Relaxed point defects in Sm2WN4 (Fddd)

Each is one defect in a periodic cell, named by the atoms that it adds and removes. Nearby atoms may have rearranged, and its site needn't be the most stable one. Unless it was free, the lattice is the bulk crystal's, which may come from another functional.

W in place of one N atom (N31Sm16W9, charge +1, atomic moments summing to 1.5 μB), loosely relaxed in r2SCAN:
56
Lattice="0 -10.4721 0 6.6104 -5.236 6.3706 -6.6104 -5.236 6.3706" pbc="T T T"
N -0.214 -7.97 0.537
W 0.779 -9.179 1.538
Sm 0.826 -5.946 1.57
Sm 0.843 -1.93 1.571
N -0.342 -10.436 2.346
N 1.737 -8.005 2.624
N -1.424 -2.753 2.585
N -3.152 -10.707 3.735
N 1.396 -12.907 3.852
N 0.415 -5.236 3.86
N 3.625 -10.556 3.976
N -1.842 -8.075 4.075
W -0.64 -6.612 4.55
Sm -0.871 -10.237 4.591
Sm 2.549 -8.542 4.747
Sm -0.788 -13.879 4.772
W -4.142 -11.849 4.801
W 2.471 -11.748 4.85
Sm -4.104 -8.617 4.788
Sm -4.209 -4.606 4.776
Sm 2.51 -4.515 4.792
N 4.692 -5.329 5.649
N -3.031 -13.064 5.715
N -5.159 -10.588 5.736
N 1.376 -10.492 5.694
N -1.83 -5.734 5.686
N 3.471 -12.943 5.857
W -1.442 -7.923 6.379
N -4.662 -15.589 7.048
N 1.919 -15.511 7.043
N -0.22 -13.087 6.993
N -1.48 -10.101 7.048
N 3.049 -7.99 7.032
N 5.216 -10.389 7.071
N -3.548 -7.893 7.115
Sm 4.126 -16.434 7.848
Sm -2.449 -12.336 7.915
W 0.861 -14.283 7.971
Sm 0.886 -11.049 7.955
W 4.133 -9.191 7.996
Sm -2.454 -16.161 8.094
Sm 4.163 -12.461 8.061
Sm 0.937 -7.01 8.1
W -2.622 -9.142 8.242
N -1.253 -7.73 8.59
N -3.655 -10.554 8.895
N 3.091 -10.424 8.946
N -0.184 -15.464 8.957
N 1.916 -13.102 8.95
N -1.882 -12.99 10.144
N 0.199 -10.493 10.159
N 1.361 -18.274 10.264
Sm -0.899 -18.947 11.037
W -0.839 -11.751 11.087
Sm -0.783 -14.982 11.22
N 0.223 -12.935 12.07

W in place of one N atom (N31Sm16W9, charge +3), loosely relaxed in r2SCAN:
56
Lattice="0 -10.4721 0 6.6104 -5.236 6.3706 -6.6104 -5.236 6.3706" pbc="T T T"
N -0.176 -7.927 0.533
W 0.813 -9.154 1.526
Sm 0.84 -5.914 1.525
Sm 0.807 -1.917 1.552
N -0.345 -10.416 2.268
N 1.768 -7.971 2.618
N -1.428 -2.731 2.594
N -3.145 -10.683 3.713
N 0.375 -5.212 3.788
N 1.358 -12.841 3.859
N 3.604 -10.532 4.007
N -1.686 -8.049 4.05
Sm -0.841 -10.317 4.49
W -0.513 -6.635 4.573
Sm -0.8 -13.88 4.772
W -4.126 -11.818 4.801
Sm -4.089 -8.588 4.754
Sm 2.564 -8.496 4.765
Sm -4.272 -4.56 4.75
W 2.437 -11.704 4.871
Sm 2.458 -4.485 4.877
N 4.661 -5.308 5.627
N -3.025 -13.052 5.693
N 1.335 -10.449 5.719
N 3.449 -12.941 5.846
N -5.092 -10.529 5.758
N -1.59 -5.86 5.869
W -1.441 -7.968 6.367
N -1.647 -10.067 6.83
N -4.635 -15.562 7.033
N 1.851 -15.583 7.035
N -0.234 -13.119 7.02
N 5.238 -10.39 7.091
N 3.035 -8.02 7.073
N -3.553 -7.855 7.069
Sm 4.094 -16.448 7.827
Sm -2.476 -12.397 7.936
W 0.831 -14.335 7.983
Sm 4.202 -12.472 8.02
Sm 0.947 -11.121 7.987
W 4.145 -9.198 8.026
Sm -2.505 -16.209 8.133
W -2.666 -9.16 8.132
Sm 0.899 -7.06 8.127
N -1.362 -7.847 8.687
N 1.943 -13.154 8.912
N -0.205 -15.52 8.98
N -3.56 -10.494 9.033
N 3.131 -10.452 8.994
N -1.888 -12.996 10.147
N 0.167 -10.478 10.115
N 1.327 -18.239 10.309
Sm -0.916 -18.941 11.107
W -0.854 -11.737 11.067
Sm -0.787 -14.963 11.22
N 0.228 -12.903 12.041

W in place of one N atom (N31Sm16W9, charge -1), loosely relaxed in r2SCAN:
56
Lattice="0 -10.4721 0 6.6104 -5.236 6.3706 -6.6104 -5.236 6.3706" pbc="T T T"
N -0.243 -7.988 0.536
W 0.772 -9.189 1.523
Sm 0.808 -5.965 1.582
Sm 0.872 -1.937 1.598
N -0.316 -10.445 2.384
N 1.779 -8.019 2.571
N -1.432 -2.757 2.582
N -3.13 -10.69 3.756
N 1.345 -12.925 3.908
N 0.431 -5.252 3.906
N 3.613 -10.523 3.963
N -1.875 -8.087 4.067
W -0.696 -6.59 4.549
Sm -0.868 -10.179 4.651
Sm 2.522 -8.538 4.726
Sm 2.534 -4.503 4.732
Sm -0.792 -13.87 4.775
W -4.154 -11.836 4.785
W 2.481 -11.754 4.842
Sm -4.097 -8.593 4.829
Sm -4.167 -4.59 4.766
N -1.919 -5.665 5.613
N -3.041 -13.039 5.712
N -5.194 -10.588 5.716
N 1.402 -10.498 5.705
N 4.713 -5.342 5.674
N 3.482 -12.927 5.852
W -1.48 -7.931 6.358
N -4.689 -15.595 7.011
N 1.952 -15.497 7.045
N -0.208 -13.103 6.998
N 3.07 -7.969 7.002
N 5.214 -10.39 7.064
N -1.395 -10.166 7.15
N -3.538 -7.82 7.188
Sm 4.136 -16.429 7.867
Sm -2.445 -12.337 7.924
W 0.877 -14.291 7.978
Sm 0.853 -11.046 7.953
W 4.128 -9.186 7.975
Sm 0.931 -7.034 8.037
Sm -2.45 -16.203 8.081
Sm 4.153 -12.455 8.091
W -2.612 -9.155 8.264
N -1.215 -7.745 8.56
N -3.706 -10.571 8.831
N -0.178 -15.479 8.945
N 3.052 -10.403 8.9
N 1.914 -13.109 8.977
N 1.37 -18.267 10.228
N -1.874 -12.982 10.16
N 0.257 -10.517 10.217
Sm -0.901 -18.969 10.955
W -0.821 -11.761 11.118
Sm -0.791 -14.991 11.207
N 0.212 -12.966 12.112

W in place of one N atom (N31Sm16W9, charge -3), loosely relaxed in r2SCAN:
56
Lattice="0 -10.4721 0 6.6104 -5.236 6.3706 -6.6104 -5.236 6.3706" pbc="T T T"
N -0.277 -7.995 0.623
W 0.787 -9.199 1.547
Sm 0.92 -1.938 1.557
Sm 0.78 -5.982 1.728
N -0.253 -10.455 2.46
N 1.846 -8.046 2.548
N -1.38 -2.739 2.513
N -3.23 -10.597 3.72
N 1.454 -13.057 3.793
N 3.61 -10.593 3.814
N -1.879 -8.018 4.061
N 0.407 -5.366 4.072
Sm -0.762 -13.8 4.741
W 2.548 -11.852 4.728
Sm -0.914 -10.377 4.73
W -1.059 -6.421 4.727
Sm 2.544 -4.599 4.734
Sm -4.229 -4.449 4.747
W -4.209 -11.722 4.82
Sm 2.359 -8.642 4.764
Sm -4.062 -8.536 4.851
N -2.117 -5.1 5.487
N 1.413 -10.688 5.624
N -3.022 -12.848 5.699
N 4.766 -5.337 5.733
N 3.545 -12.966 5.812
N -5.218 -10.511 5.815
W -1.112 -8.156 6.376
N -4.705 -15.606 6.983
N -0.182 -13.099 6.978
N 5.165 -10.409 7.023
N 3.103 -7.935 6.96
N 2.031 -15.443 7.093
N -1.45 -10.343 7.228
N -3.434 -7.892 7.152
Sm -2.362 -16.314 7.834
Sm 4.185 -16.401 7.9
Sm 0.797 -10.983 7.909
W 4.134 -9.161 7.936
W 0.9 -14.264 7.983
Sm -2.495 -12.396 7.981
Sm 4.103 -12.428 8.039
Sm 1.002 -7.022 8.075
W -2.591 -9.214 8.278
N -1.099 -7.921 8.572
N -3.747 -10.607 8.849
N -0.182 -15.461 8.921
N 3.028 -10.324 8.884
N 1.9 -13.054 8.99
N -1.916 -12.983 10.236
N 0.232 -10.533 10.204
N 1.307 -18.185 10.311
Sm -0.938 -18.975 10.959
W -0.815 -11.76 11.139
Sm -0.826 -14.984 11.159
N 0.249 -12.972 12.097

W in place of one N atom (N31Sm16W9, charge +2, atomic moments summing to 0.7 μB), loosely relaxed in r2SCAN:
56
Lattice="0 -10.4721 0 6.6104 -5.236 6.3706 -6.6104 -5.236 6.3706" pbc="T T T"
N -0.172 -7.936 0.528
W 0.797 -9.151 1.543
Sm 0.829 -5.908 1.568
Sm 0.821 -1.918 1.564
N -0.355 -10.417 2.29
N -1.426 -2.746 2.585
N 1.707 -7.958 2.657
N -3.134 -10.714 3.734
N 1.396 -12.865 3.848
N 0.428 -5.187 3.837
N 3.615 -10.532 3.979
N -1.812 -8.053 4.08
Sm -0.841 -10.221 4.528
W -0.597 -6.581 4.522
Sm -0.802 -13.861 4.78
W -4.13 -11.851 4.804
Sm -4.101 -8.625 4.757
Sm 2.55 -8.519 4.763
Sm -4.204 -4.611 4.78
W 2.47 -11.723 4.858
Sm 2.475 -4.491 4.873
N 4.674 -5.324 5.636
N -3.032 -13.075 5.72
N 1.37 -10.482 5.72
N -1.769 -5.73 5.701
N 3.487 -12.949 5.836
N -5.122 -10.58 5.755
W -1.425 -7.894 6.319
N -1.593 -10.098 6.888
N -0.236 -13.112 7.023
N -3.56 -7.871 7.035
N -4.637 -15.563 7.067
N 1.879 -15.561 7.056
N 5.226 -10.391 7.081
N 3.038 -8.008 7.053
Sm 4.106 -16.448 7.845
Sm -2.444 -12.365 7.92
W 0.835 -14.326 7.988
Sm 0.922 -11.095 7.983
W 4.136 -9.198 8.01
Sm -2.478 -16.183 8.103
Sm 4.188 -12.47 8.069
W -2.641 -9.149 8.107
Sm 0.909 -7.066 8.106
N -1.343 -7.834 8.676
N 1.922 -13.14 8.929
N -0.199 -15.524 8.972
N -3.541 -10.477 9.015
N 3.101 -10.446 8.956
N -1.885 -13.003 10.139
N 0.195 -10.504 10.154
N 1.355 -18.274 10.28
Sm -0.883 -18.964 11.108
W -0.849 -11.759 11.081
Sm -0.786 -14.99 11.222
N 0.212 -12.935 12.067

W in place of one N atom (N31Sm16W9, charge +4, atomic moments summing to 0.8 μB), loosely relaxed in r2SCAN:
56
Lattice="0 -10.4721 0 6.6104 -5.236 6.3706 -6.6104 -5.236 6.3706" pbc="T T T"
N -0.105 -7.946 0.532
Sm 0.781 -5.845 1.479
Sm 0.832 -1.86 1.539
W 0.715 -9.096 1.717
N -0.451 -10.427 2.222
N -1.407 -2.685 2.635
N 1.04 -7.885 3.165
N -3.234 -10.718 3.65
N 0.38 -5.205 3.723
N 1.328 -12.812 3.847
N 3.621 -10.529 3.961
N -1.615 -8.359 4.341
W -0.236 -6.812 4.379
Sm -0.881 -10.677 4.507
Sm -4.17 -8.636 4.644
Sm -0.802 -14.045 4.771
W -4.19 -11.825 4.763
W 2.472 -11.714 4.841
Sm -4.388 -4.541 4.84
Sm 2.472 -4.496 4.805
Sm 2.583 -8.519 4.863
N 4.616 -5.311 5.573
N -3.014 -13.005 5.656
N -5.16 -10.512 5.695
N 1.383 -10.481 5.711
N 3.5 -12.937 5.82
N -1.076 -6.049 6.002
W -1.474 -8.034 6.238
N -0.194 -13.061 6.941
N -1.537 -10.085 6.881
N -3.469 -7.769 6.877
N 1.857 -15.543 6.984
N 5.19 -10.351 7.102
N 2.978 -8.041 7.155
N -4.527 -15.349 7.312
Sm 4.047 -16.433 7.771
Sm -2.318 -12.309 7.804
W 0.866 -14.282 7.924
Sm 4.225 -12.431 8.005
Sm 1.005 -11.03 7.984
Sm -2.393 -16.16 8.121
W 4.145 -9.169 8.111
W -2.691 -9.127 8.061
Sm 0.857 -7.015 8.068
N 2.004 -13.1 8.832
N -1.438 -7.884 8.762
N -3.622 -10.495 8.89
N -0.134 -15.439 8.986
N 3.195 -10.416 9.147
N -1.92 -12.974 10.084
N 0.169 -10.477 10.122
N 1.281 -18.252 10.269
W -0.886 -11.736 11.034
Sm -0.939 -18.939 11.098
Sm -0.819 -14.952 11.209
N 0.197 -12.873 12.047

W in place of one N atom (N31Sm16W9, charge -2, atomic moments summing to 0.7 μB), loosely relaxed in r2SCAN:
56
Lattice="0 -10.4721 0 6.6104 -5.236 6.3706 -6.6104 -5.236 6.3706" pbc="T T T"
N -0.34 -7.978 0.52
W 0.74 -9.144 1.484
Sm 0.807 -1.886 1.637
Sm 0.818 -5.918 1.751
N -0.354 -10.368 2.383
N 1.827 -7.959 2.428
N -1.448 -2.684 2.693
N -3.38 -10.723 3.601
N 3.452 -10.461 3.842
N 1.163 -12.744 4.004
N 0.418 -5.461 4.1
Sm -1.092 -10.82 4.575
N -1.636 -8.517 4.596
Sm 2.437 -8.355 4.663
Sm 2.485 -4.358 4.698
W -4.247 -11.788 4.825
W -0.816 -6.749 4.834
Sm -4.199 -4.554 4.752
Sm -0.84 -14.048 4.855
W 2.293 -11.52 4.865
Sm -4.018 -8.591 4.961
N -2.097 -5.507 5.507
N 4.645 -5.234 5.537
N -2.948 -12.905 5.601
N 1.115 -10.143 5.628
N 3.384 -12.708 5.811
N -5.177 -10.512 5.83
W -0.326 -8.647 6.367
N 3.258 -7.863 6.91
N -4.731 -15.577 6.989
N 2.029 -15.394 7.045
N -0.155 -13.171 7.027
N -1.421 -10.461 7.096
N 5.272 -10.326 7.108
N -3.708 -7.88 7.315
Sm 4.176 -16.307 7.732
Sm -2.357 -16.436 7.833
Sm -2.503 -12.373 7.923
Sm 4.155 -12.336 7.926
Sm 0.817 -11.088 7.989
W 4.181 -9.086 7.98
W 0.934 -14.291 8.056
W -2.565 -9.163 8.052
Sm 1.139 -6.97 8.168
N -0.934 -8.016 8.295
N 3.018 -10.27 8.828
N -3.654 -10.509 8.866
N -0.157 -15.523 8.974
N 1.99 -13.095 9.056
N -1.837 -12.958 10.135
N 0.249 -10.509 10.188
N 1.263 -18.258 10.369
Sm -0.94 -18.948 10.863
W -0.839 -11.72 11.098
Sm -0.864 -14.937 11.198
N 0.168 -12.91 12.129

W in place of one Sm atom (N32Sm15W9, charge +3), loosely relaxed in r2SCAN:
56
Lattice="0 -10.4721 0 6.6104 -5.236 6.3706 -6.6104 -5.236 6.3706" pbc="T T T"
N -0.376 -7.878 0.648
W 0.36 -6.225 1.316
W 0.789 -9.202 1.508
Sm 0.849 -2.016 1.571
N 1.768 -7.894 2.384
N -0.222 -10.38 2.51
N -1.504 -2.772 2.586
N 0.201 -5.672 3.153
N 3.445 -10.532 3.696
N 1.352 -13.016 3.868
N -2.02 -7.827 3.883
N -3.22 -10.603 3.966
W -0.805 -6.594 4.528
Sm -4.116 -4.583 4.644
W 2.421 -11.743 4.712
Sm 2.402 -8.497 4.679
Sm -0.847 -9.793 4.773
Sm -0.828 -13.695 4.855
Sm -4.163 -8.525 4.856
Sm 2.53 -4.486 4.874
W -4.134 -11.857 4.978
N -1.731 -5.315 5.51
N 0.288 -7.66 5.564
N -2.971 -13.082 5.659
N 3.535 -12.911 5.662
N 1.382 -10.538 5.684
N 4.788 -5.32 5.837
N -4.923 -10.874 6.487
N -4.743 -15.59 6.918
N -1.485 -10.346 6.937
N 3.186 -8.007 6.921
N 5.444 -10.48 7.039
N 1.918 -15.553 7.086
N -0.293 -13.175 7.101
N -3.581 -7.885 7.103
Sm -2.446 -16.316 7.81
Sm 0.728 -11.13 7.925
W 4.206 -9.196 7.891
Sm 4.132 -16.431 8.01
W 0.811 -14.362 8.028
Sm 3.924 -12.506 7.981
Sm -2.609 -12.238 8.013
W -2.374 -9.062 7.972
Sm 0.902 -7.127 7.96
N 3.054 -10.38 8.744
N -1.213 -7.816 8.715
N -0.21 -15.609 8.962
N 1.839 -13.143 8.992
N -3.021 -10.162 9.277
N -1.98 -12.952 10.214
N 0.229 -10.586 10.213
N 1.36 -18.198 10.354
Sm -0.885 -19.038 10.974
Sm -1.048 -14.989 10.991
W -0.854 -11.778 11.172
N 0.172 -13.07 12.066

W in place of one Sm atom (N32Sm15W9, charge +2, atomic moments summing to 0.8 μB), loosely relaxed in r2SCAN:
56
Lattice="0 -10.4721 0 6.6104 -5.236 6.3706 -6.6104 -5.236 6.3706" pbc="T T T"
N -0.376 -7.895 0.616
W 0.481 -6.3 1.36
W 0.802 -9.18 1.51
Sm 0.839 -2.01 1.576
N 1.752 -7.734 2.357
N -0.238 -10.352 2.482
N -1.495 -2.736 2.587
N 0.116 -5.642 3.194
N 3.464 -10.532 3.736
N 1.35 -13.008 3.862
N -3.206 -10.611 3.936
N -2.033 -7.833 3.9
W -0.826 -6.588 4.555
W 2.42 -11.749 4.73
Sm 2.423 -8.493 4.67
Sm -4.123 -4.596 4.655
Sm -0.848 -13.719 4.837
Sm -0.836 -9.789 4.777
Sm -4.158 -8.553 4.849
W -4.143 -11.863 4.929
Sm 2.497 -4.496 4.861
N 0.299 -7.686 5.546
N -1.741 -5.318 5.567
N -2.993 -13.076 5.67
N 3.507 -12.934 5.681
N 1.372 -10.542 5.687
N 4.749 -5.327 5.791
N -5.034 -10.836 6.325
N -1.475 -10.337 6.944
N 3.208 -8.021 6.888
N -4.705 -15.573 6.971
N 1.906 -15.586 7.079
N -0.278 -13.193 7.09
N 5.418 -10.462 7.089
N -3.583 -7.887 7.104
Sm -2.432 -16.312 7.856
Sm 0.761 -11.154 7.933
W 4.216 -9.196 7.91
Sm 0.897 -7.15 7.944
Sm 4.13 -16.425 7.987
W 0.819 -14.379 8.029
Sm 4.003 -12.451 7.984
Sm -2.6 -12.235 7.997
W -2.38 -9.06 7.974
N -1.227 -7.816 8.74
N 3.045 -10.377 8.773
N -0.197 -15.612 8.991
N 1.858 -13.159 8.98
N -3.067 -10.172 9.249
N -1.96 -12.973 10.189
N 0.226 -10.584 10.21
N 1.377 -18.232 10.304
Sm -0.887 -19.038 11.007
Sm -1.001 -15.002 11.081
W -0.864 -11.783 11.152
N 0.18 -13.044 12.065

One N vacancy (N63Sm32W16, charge +1), loosely relaxed in r2SCAN:
111
Lattice="3.3052 -10.4721 6.3706 -3.3052 -10.4721 -6.3706 13.2208 0 0" pbc="T T T"
N -1.413 -10.384 -5.74
N 5.194 -10.387 -5.735
Sm -2.478 -12.413 -4.788
Sm 4.12 -12.403 -4.773
Sm 0.826 -11.163 -4.787
Sm 7.418 -11.186 -4.82
W -2.476 -9.175 -4.802
W 4.154 -9.17 -4.773
N 9.661 -10.408 -3.908
N 1.878 -13.184 -3.826
N 8.488 -13.198 -3.82
N 3.083 -10.384 -3.842
N -1.415 -7.96 -3.845
N 5.231 -7.974 -3.811
N 6.848 -10.602 -2.559
N 1.446 -7.785 -2.555
N 3.524 -15.804 -2.524
N 10.159 -15.813 -2.508
N 4.711 -13.01 -2.527
N 11.313 -12.977 -2.529
N 0.244 -10.583 -2.537
N 3.535 -5.334 -2.534
N 8.171 -7.86 -2.41
N 10.224 -5.405 -2.422
Sm 9.042 -9.976 -1.689
Sm -0.713 -8.554 -1.696
W 2.463 -17.019 -1.582
W 9.091 -17.019 -1.567
Sm 5.775 -15.029 -1.577
Sm 12.386 -15.014 -1.571
Sm 2.464 -13.784 -1.587
Sm 9.08 -13.814 -1.586
W 5.781 -11.798 -1.595
W 12.37 -11.767 -1.585
Sm 2.517 -9.801 -1.595
Sm 5.806 -8.557 -1.554
W 2.488 -6.559 -1.592
Sm 12.403 -4.561 -1.561
Sm 5.756 -4.525 -1.597
Sm 2.469 -3.313 -1.594
Sm 9.094 -3.281 -1.584
W 9.037 -6.48 -1.531
N 11.303 -10.502 -0.688
N 3.552 -7.769 -0.65
N 7.964 -5.294 -0.668
N 6.844 -2.502 -0.651
N 3.535 -18.232 -0.647
N 10.136 -18.228 -0.599
N 1.413 -15.805 -0.623
N 8.02 -15.809 -0.636
N 0.196 -12.982 -0.627
N 6.848 -12.997 -0.646
N 4.741 -10.567 -0.644
N 1.42 -5.359 -0.638
N 0.223 -2.527 -0.644
N 13 -18.425 0.631
N 3.073 -13.181 0.647
N 9.694 -13.201 0.646
N 1.862 -10.368 0.631
N 8.512 -10.344 0.623
N 12.9 -7.973 0.622
N 3.069 -2.71 0.641
N 6.4 -18.424 0.653
N 5.197 -15.61 0.662
N 11.815 -15.639 0.68
N 6.355 -7.929 0.678
N 11.803 -5.162 0.683
N 5.174 -5.134 0.652
N 9.674 -2.735 0.652
Sm 10.776 -17.668 1.64
Sm 4.153 -17.627 1.575
Sm 7.456 -16.408 1.605
Sm 14.055 -16.405 1.617
W 4.13 -14.394 1.602
W 10.742 -14.422 1.607
Sm 0.832 -12.4 1.595
Sm 7.439 -12.387 1.595
Sm 4.128 -11.158 1.596
Sm 10.75 -11.174 1.575
W 14 -9.166 1.569
W 7.444 -9.147 1.586
Sm 4.105 -7.156 1.598
Sm 10.704 -7.152 1.644
Sm 7.407 -5.925 1.616
Sm 14.019 -5.938 1.606
W 4.116 -3.923 1.602
W 10.736 -3.941 1.61
N 5.19 -13.174 2.54
N 11.806 -13.211 2.548
N 6.389 -10.367 2.527
N 12.967 -10.391 2.527
N 1.838 -7.956 2.524
N 8.498 -7.935 2.542
N 3.077 -15.612 2.551
N 9.686 -15.642 2.554
N 9.678 -5.156 2.559
N 3.051 -5.132 2.552
N 8.02 -12.987 3.827
N 14.638 -13.012 3.832
N 3.532 -10.569 3.827
N 10.143 -10.561 3.808
N 4.706 -7.755 3.838
N 11.335 -7.746 3.831
W 2.474 -11.789 4.768
W 9.087 -11.771 4.765
Sm 5.781 -9.784 4.765
Sm 12.383 -9.782 4.768
Sm 9.085 -8.544 4.788
Sm 15.681 -8.546 4.765
N 8.031 -10.558 5.717
N 14.619 -10.574 5.696

One N vacancy (N63Sm32W16, charge +2, atomic moments summing to 0.6 μB), relaxed in r2SCAN:
111
Lattice="3.3052 -10.4721 6.3706 -3.3052 -10.4721 -6.3706 13.2208 0 0" pbc="T T T"
N -1.406 -10.37 -5.721
N 5.192 -10.396 -5.731
Sm -2.474 -12.413 -4.801
Sm 4.096 -12.405 -4.776
Sm 0.83 -11.158 -4.789
Sm 7.406 -11.219 -4.839
W -2.481 -9.174 -4.785
W 4.165 -9.172 -4.763
N 8.498 -13.257 -3.872
N 9.631 -10.416 -3.931
N 1.865 -13.184 -3.821
N 3.09 -10.384 -3.838
N -1.447 -7.959 -3.791
N 5.249 -7.98 -3.799
N 6.855 -10.597 -2.576
N 1.461 -7.794 -2.556
N 3.522 -15.805 -2.505
N 10.143 -15.821 -2.506
N 4.709 -13.003 -2.529
N 11.304 -12.977 -2.538
N 0.258 -10.596 -2.531
N 3.53 -5.331 -2.529
N 10.174 -5.384 -2.436
N 8.242 -7.824 -2.339
Sm 9.028 -10.014 -1.719
Sm -0.657 -8.581 -1.69
W 2.454 -17.021 -1.571
Sm 5.774 -15.017 -1.557
Sm 12.378 -15.018 -1.578
Sm 2.456 -13.783 -1.587
Sm 9.078 -13.807 -1.599
W 5.783 -11.79 -1.607
W 12.366 -11.774 -1.59
Sm 2.541 -9.811 -1.591
W 2.488 -6.558 -1.587
Sm -0.809 -4.543 -1.577
Sm 5.732 -4.515 -1.592
Sm 2.465 -3.31 -1.6
Sm 9.072 -3.25 -1.603
W 9.095 -17.011 -1.531
Sm 5.804 -8.547 -1.533
W 9.111 -6.469 -1.435
N 6.858 -12.98 -0.658
N 11.296 -10.502 -0.705
N 7.958 -5.288 -0.698
N 6.834 -2.498 -0.665
N 3.518 -18.233 -0.626
N 10.144 -18.221 -0.573
N 1.399 -15.803 -0.626
N 8.032 -15.789 -0.614
N 0.179 -12.99 -0.623
N 4.756 -10.557 -0.643
N 3.56 -7.765 -0.647
N 1.406 -5.365 -0.637
N 0.216 -2.529 -0.65
N 13.009 -18.425 0.633
N 3.075 -13.176 0.64
N 9.683 -13.201 0.645
N 1.853 -10.364 0.628
N 8.522 -10.3 0.616
N 12.867 -7.987 0.643
N 11.701 -5.236 0.6
N 3.069 -2.702 0.629
N 6.405 -18.421 0.672
N 5.199 -15.607 0.671
N 11.809 -15.647 0.68
N 6.373 -7.901 0.681
N 5.175 -5.127 0.66
N 9.632 -2.768 0.658
Sm 10.788 -17.676 1.648
Sm 4.152 -17.616 1.584
Sm 0.827 -16.403 1.596
Sm 7.468 -16.409 1.62
W 4.125 -14.389 1.6
W 10.737 -14.423 1.601
Sm 0.834 -12.4 1.589
Sm 7.432 -12.379 1.592
Sm 4.127 -11.153 1.595
Sm 10.755 -11.178 1.568
W 13.989 -9.171 1.575
W 7.443 -9.131 1.593
Sm 4.095 -7.145 1.604
Sm 13.991 -5.94 1.601
W 10.707 -3.981 1.582
W 4.106 -3.918 1.598
Sm 7.393 -5.893 1.656
Sm 10.698 -7.21 1.77
N 3.062 -15.606 2.545
N 5.184 -13.168 2.538
N 11.81 -13.211 2.528
N 6.389 -10.357 2.524
N 12.963 -10.394 2.541
N 1.82 -7.945 2.523
N 3.03 -5.128 2.539
N 9.708 -15.647 2.579
N 8.499 -7.917 2.555
N 9.666 -5.175 2.579
N 8.009 -12.983 3.819
N 14.628 -13.01 3.829
N 3.525 -10.567 3.825
N 10.131 -10.554 3.796
N 4.703 -7.753 3.838
N 11.317 -7.745 3.892
W 9.078 -11.764 4.755
W 15.686 -11.787 4.763
Sm 5.768 -9.787 4.771
Sm 12.372 -9.779 4.781
Sm 9.056 -8.544 4.828
Sm 15.68 -8.546 4.764
N 8.022 -10.556 5.712
N 14.606 -10.579 5.693

One N vacancy (N31Sm16W8, charge +3), loosely relaxed in HSE06:
55
Lattice="0 -10.4721 0 6.6104 -5.236 6.3706 -6.6104 -5.236 6.3706" pbc="T T T"
N -0.311 -7.944 0.662
Sm 0.777 -5.923 1.53
Sm 0.784 -1.912 1.542
W 0.774 -9.156 1.588
N -0.295 -10.354 2.55
N 1.84 -7.933 2.49
N -1.472 -2.723 2.485
N 1.384 -12.92 3.764
N -3.108 -10.521 3.844
N 3.452 -10.494 3.755
N 0.324 -5.186 3.755
Sm 2.577 -4.442 4.573
Sm -0.878 -13.586 4.714
W -4.157 -11.782 4.744
W 2.442 -11.724 4.709
Sm 2.432 -8.502 4.727
Sm -4.399 -8.617 4.796
Sm -4.112 -4.553 4.764
Sm -0.769 -9.9 4.886
W -0.15 -6.005 5.293
N 0.047 -7.841 5.381
N 3.562 -12.939 5.596
N -3.082 -12.949 5.699
N -5.277 -10.61 5.665
N 1.372 -10.6 5.738
N -1.789 -5.256 5.689
N 4.679 -5.339 5.752
N 1.295 -15.774 6.463
N -3.486 -7.94 6.833
N -4.785 -15.603 6.991
N 5.085 -10.367 6.951
N -0.372 -13.178 7.128
N -1.35 -10.373 7.071
N 2.924 -7.986 7.078
Sm 4.126 -12.414 7.694
W 0.71 -14.482 7.816
Sm -2.56 -16.393 7.896
W -2.496 -9.148 7.873
Sm 4.146 -16.449 8.031
Sm -2.548 -12.374 7.978
Sm 0.831 -11.267 7.999
W 4.04 -9.2 7.959
Sm 0.704 -7.351 8.087
N 2.013 -13.451 8.654
N -3.623 -10.336 8.752
N -0.207 -15.663 8.904
N 3.087 -10.481 8.929
N -1.515 -7.961 8.927
N 1.408 -18.283 10.195
N -1.97 -12.967 10.206
N 0.223 -10.645 10.214
Sm -0.964 -15.039 11.102
Sm -0.796 -19.062 11.157
W -0.887 -11.803 11.165
N 0.145 -13.071 12.081

One N vacancy (N31Sm16W8, charge +2, atomic moments summing to 0.6 μB), relaxed in HSE06:
55
Lattice="0 -10.4721 0 6.6104 -5.236 6.3706 -6.6104 -5.236 6.3706" pbc="T T T"
N -0.214 -7.934 0.627
W 0.811 -9.162 1.58
Sm 0.835 -5.933 1.604
Sm 0.81 -1.913 1.553
N -0.295 -10.407 2.428
N -1.467 -2.741 2.518
N 1.859 -7.96 2.574
N 1.409 -12.965 3.815
N -3.078 -10.585 3.789
N 3.588 -10.601 3.879
N 0.263 -5.373 3.925
N -1.683 -7.81 4.009
Sm -0.902 -9.993 4.627
Sm 2.664 -8.591 4.662
Sm -0.839 -13.75 4.759
W -4.118 -11.754 4.798
W 2.453 -11.777 4.795
Sm -4.113 -8.525 4.819
Sm -4.192 -4.51 4.759
Sm 2.481 -4.527 4.783
W -0.823 -6.453 4.903
N 1.374 -10.508 5.648
N -1.966 -5.275 5.639
N -3.043 -12.951 5.717
N 4.706 -5.37 5.679
N 3.471 -12.987 5.793
N -5.126 -10.527 5.771
N 1.805 -15.688 6.962
N -4.721 -15.579 7.009
N -0.216 -13.184 7.01
N 5.191 -10.393 7.027
N -1.398 -10.288 6.968
N 2.97 -8.024 7.012
N -3.53 -7.885 7.037
Sm 4.07 -16.463 7.877
W 0.836 -14.417 7.942
Sm -2.445 -12.338 7.939
Sm 0.874 -11.181 7.925
W -2.47 -9.119 7.948
Sm -2.499 -16.367 8.021
Sm 4.175 -12.431 7.998
W 4.092 -9.201 7.954
Sm 0.784 -7.165 8.153
N -0.221 -15.613 8.916
N 1.949 -13.252 8.881
N 3.081 -10.431 8.93
N -3.517 -10.343 8.892
N -1.408 -7.908 8.905
N -1.843 -13.034 10.155
N 0.212 -10.56 10.152
N 1.369 -18.193 10.271
W -0.813 -11.791 11.1
Sm -0.883 -19.032 11.169
Sm -0.75 -15.032 11.172
N 0.266 -12.982 12.047
